Relaxed structures: Pnnm InS(101) on R-3m LiRhO2(0001)

1 cell of InS(101) on 8 of LiRhO2(0001), with [10-1] along [2-1-10]; the film is strained by +1.5% and −1.8% in the plane and +0.3% along its normal. The learned potential PET-MAD placed the film on the substrate, for up to three pairs of terminations. DFT then relaxed up to 6 Å on each side of the interface, with the rest of the substrate held and the rest of the film rigid, and the same atoms of each slab alone.

The interface (32 In, 32 Li, 64 O, 32 Rh and 32 S atoms), relaxed in r2SCAN+rVV10:
192
Lattice="3.0343 5.2556 0 -9.1029 5.2556 0 0 0 53.76" pbc="T T F"
Li -6.068 3.55 6.54
Li -3.034 3.55 6.54
Li 0 3.55 6.54
Li -6.068 8.806 6.54
O -4.553 2.678 7.313
O -1.518 2.678 7.313
O 1.516 2.678 7.313
O -4.553 7.934 7.313
O -6.07 5.221 7.383
O -3.035 5.221 7.383
O -0.001 5.221 7.383
O -6.07 10.477 7.383
Rh -0.002 1.746 8.402
Rh -6.07 7.002 8.402
Rh -3.036 7.002 8.402
Rh -0.001 7.002 8.402
Rh -7.587 4.392 8.474
Rh -4.553 4.392 8.474
Rh -1.519 4.392 8.474
Rh 1.515 4.392 8.474
O -1.52 0.913 9.507
O -3.035 3.472 9.539
O -0.001 3.472 9.539
O -7.589 6.169 9.507
O -4.554 6.169 9.507
O -1.52 6.169 9.507
O -6.07 8.728 9.539
O -3.035 8.728 9.539
Li -4.548 2.633 10.752
Li -1.514 2.633 10.752
Li 1.521 2.633 10.752
Li -9.098 5.253 10.769
Li -6.063 5.253 10.769
Li -3.029 5.253 10.769
Li 0.005 5.253 10.769
Li -4.548 7.888 10.752
O -3.034 1.752 11.987
O 0 1.752 11.987
O -7.586 4.38 11.987
O -4.551 4.38 11.987
O -1.517 4.38 11.987
O 1.517 4.38 11.987
O -6.069 7.008 11.987
O -3.034 7.008 11.987
Rh -1.517 0.876 13.072
Rh -6.069 3.504 13.072
Rh -3.034 3.504 13.072
Rh 0 3.504 13.072
Rh -7.586 6.132 13.072
Rh -4.551 6.131 13.072
Rh -1.517 6.131 13.072
Rh -6.069 8.759 13.072
O 0 0 14.157
O -4.552 2.628 14.157
O -1.517 2.628 14.157
O 1.517 2.628 14.157
O -6.069 5.256 14.157
O -3.034 5.256 14.157
O 0 5.256 14.157
O -4.551 7.883 14.157
Li -3.034 1.752 15.401
Li 0 1.752 15.401
Li -7.586 4.38 15.401
Li -4.551 4.38 15.401
Li -1.517 4.38 15.401
Li 1.517 4.38 15.401
Li -6.069 7.008 15.401
Li -3.034 7.008 15.401
O -1.517 0.876 16.645
O -6.069 3.504 16.645
O -3.034 3.504 16.645
O 0 3.504 16.645
O -7.586 6.132 16.645
O -4.551 6.131 16.645
O -1.517 6.131 16.645
O -6.069 8.759 16.645
Rh 0 0 17.73
Rh -4.552 2.628 17.73
Rh -1.517 2.628 17.73
Rh 1.517 2.628 17.73
Rh -6.069 5.256 17.73
Rh -3.034 5.256 17.73
Rh 0 5.256 17.73
Rh -4.551 7.883 17.73
O -3.034 1.752 18.815
O 0 1.752 18.815
O -7.586 4.38 18.815
O -4.551 4.38 18.815
O -1.517 4.38 18.815
O 1.517 4.38 18.815
O -6.069 7.008 18.815
O -3.034 7.008 18.815
Li -1.505 0.885 20.048
Li -6.059 3.501 20.043
Li -1.521 6.115 20.039
Li -3.035 3.519 20.052
Li -0.03 3.516 20.055
Li -7.586 6.147 20.062
Li -4.567 6.13 20.059
Li -6.073 8.751 20.067
O -1.473 2.63 21.273
O -4.592 2.664 21.258
O -3.039 5.226 21.291
O 0.001 5.229 21.271
O -6.065 5.274 21.336
O -7.528 7.86 21.33
O -4.608 7.885 21.307
O -6.065 10.502 21.295
Rh -3.031 6.997 22.344
Rh -0.005 7.003 22.325
Rh 0.006 1.742 22.377
Rh -7.588 4.382 22.377
Rh -4.549 4.371 22.386
Rh -1.512 4.383 22.379
Rh 1.516 4.394 22.368
Rh -6.066 7.002 22.445
O -1.533 0.909 23.38
O -3.038 3.471 23.425
O 0.001 3.472 23.42
O -1.523 6.163 23.372
O -3.038 8.716 23.397
O -7.596 6.105 23.536
O -4.497 6.128 23.549
O -6.064 8.788 23.465
Li -1.549 2.589 24.426
Li -1.432 7.7 24.544
Li -4.542 8.102 24.451
Li 1.527 3.236 24.606
In -7.772 5.622 25.714
In -4.198 5.56 25.668
S -5.972 3.78 26.259
S -5.969 7.318 26.334
S -2.962 2.178 26.43
S 0.351 3.718 26.58
In -1.958 4.509 26.883
In 1.81 5.735 26.853
In -5.502 3.614 28.843
In -6.293 7.585 28.952
S -4.484 5.93 29.323
S -4.789 9.619 29.325
S -1.335 0.872 29.357
S -1.658 4.573 29.38
In 0.202 2.897 29.662
In -0.665 6.926 29.677
In -4.137 5.891 31.883
In -4.994 9.89 31.887
S -0.052 3.124 32.226
S -0.337 6.81 32.228
S -6.483 6.651 32.318
S -3.164 8.228 32.314
In -2.395 3.894 32.66
In 1.491 5.142 32.656
In -6.703 6.932 34.863
In -2.811 8.188 34.859
S -2.045 3.851 35.204
S 1.274 5.421 35.202
S -4.872 5.27 35.29
S -5.157 8.948 35.294
In -0.217 2.183 35.632
In -1.068 6.192 35.636
In -4.518 5.23 37.835
In -5.376 9.229 37.839
S -0.434 2.462 38.178
S -0.718 6.149 38.18
S -6.865 5.989 38.27
S -3.545 7.567 38.266
In -2.776 3.233 38.613
In 1.109 4.48 38.609
In -7.084 6.27 40.816
In -3.192 7.527 40.811
S -2.426 3.19 41.156
S -5.254 4.609 41.242
S 0.892 4.759 41.154
S -5.539 8.286 41.246
In -0.599 1.522 41.585
In -1.45 5.53 41.589
In -4.945 4.609 43.812
In -5.699 8.551 43.812
S -0.846 1.809 44.151
S -7.278 5.361 44.18
S -1.078 5.445 44.155
S -3.886 6.903 44.18
In 0.794 3.783 44.548
In -3.22 2.596 44.554
In -7.179 5.717 46.792
In -3.628 7.17 46.789
In -0.812 0.97 46.94
In -1.817 5.062 46.943
S -2.679 2.629 47.074
S 0.552 4.261 47.071
S -5.496 4.042 47.236
S -5.919 7.789 47.243

The strained slab of Pnnm InS(101) alone (32 In and 32 S atoms), relaxed in r2SCAN+rVV10:
64
Lattice="3.0343 5.2556 0 -9.1029 5.2556 0 0 0 34.56" pbc="T T F"
S -3.13 2.111 6.808
S 0.318 3.624 6.805
S -5.956 3.534 6.932
S -6.141 7.145 6.933
In -7.813 5.202 7.114
In -3.768 6.37 7.112
In -1.975 4.246 7.25
In 1.588 5.69 7.251
In -5.38 3.577 9.439
In -6.387 7.664 9.442
S -1.351 0.792 9.86
S -1.709 4.506 9.858
S -4.526 5.988 9.862
S -4.726 9.608 9.863
In 0.11 2.857 10.201
In -0.652 6.804 10.204
In -8.029 4.637 12.434
In -4.137 5.894 12.43
S -0.053 3.126 12.773
S -0.337 6.812 12.775
S -6.483 6.653 12.865
S -3.164 8.231 12.861
In -2.395 3.897 13.207
In 1.491 5.144 13.203
In -6.703 6.935 15.41
In -2.811 8.191 15.406
S 1.274 5.423 15.749
S -2.045 3.854 15.751
S -4.872 5.273 15.837
S -5.157 8.95 15.841
In -0.217 2.186 16.179
In -1.068 6.194 16.183
In -4.519 5.232 18.382
In -5.376 9.232 18.386
S -0.434 2.465 18.725
S -0.719 6.151 18.727
S -6.865 5.992 18.817
S -3.546 7.57 18.813
In -2.776 3.236 19.16
In 1.109 4.483 19.155
In -7.085 6.273 21.362
In -3.192 7.53 21.358
S -2.427 3.193 21.703
S 0.892 4.762 21.701
S -5.254 4.611 21.789
S -5.539 8.289 21.793
In -0.599 1.525 22.131
In -1.45 5.533 22.136
In -4.945 4.612 24.358
In -5.699 8.554 24.358
S -0.846 1.812 24.698
S -7.278 5.364 24.727
S -1.078 5.448 24.702
S -3.886 6.906 24.727
In -3.221 2.599 25.101
In 0.794 3.786 25.095
In -7.179 5.72 27.339
In -3.628 7.173 27.336
In -0.812 0.972 27.487
In -1.817 5.064 27.49
S -2.679 2.631 27.62
S 0.552 4.263 27.617
S -5.496 4.045 27.783
S -5.919 7.792 27.79
